Relaxed structures: Ag4TiTe4

In Ag4TiTe4, every Ti atom was replaced by Zr, Mo or Sn. Each began in the structure of Ag4TiTe4, and the atoms and the lattice relaxed within its symmetry.

Ag4TiTe4 (I-42m), relaxed in r2SCAN (VASP):
{"group": "I-42m", "cell": {"a": 6.451, "c": 12.709}, "sites": [["Ag", "4c", 0, 0.5, 0], ["Ag", "4e", 0, 0, 0.2501], ["Te", "8i", 0.2416, 0.2416, 0.878], ["Ti", "2a", 0, 0, 0]]}

Ag4ZrTe4 (I-42m), relaxed in PBEsol (VASP):
{"group": "I-42m", "cell": {"a": 6.363, "c": 12.858}, "sites": [["Ag", "4c", 0, 0.5, 0], ["Ag", "4e", 0, 0, 0.2416], ["Te", "8i", 0.2466, 0.2466, 0.3757], ["Zr", "2a", 0, 0, 0]]}

Ag4MoTe4 (I-42m), spin-polarized, relaxed in PBEsol (VASP):
{"group": "I-42m", "cell": {"a": 6.274, "c": 12.802}, "sites": [["Ag", "4c", 0, 0.5, 0], ["Ag", "4e", 0, 0, 0.2455], ["Mo", "2a", 0, 0, 0], ["Te", "8i", 0.247, 0.247, 0.8769]]}

Ag4SnTe4 (I-42m), relaxed in PBEsol (VASP):
{"group": "I-42m", "cell": {"a": 6.138, "c": 13.572}, "sites": [["Ag", "4c", 0, 0.5, 0], ["Ag", "4e", 0, 0, 0.2191], ["Sn", "2a", 0, 0, 0], ["Te", "8i", 0.2162, 0.2162, 0.3711]]}
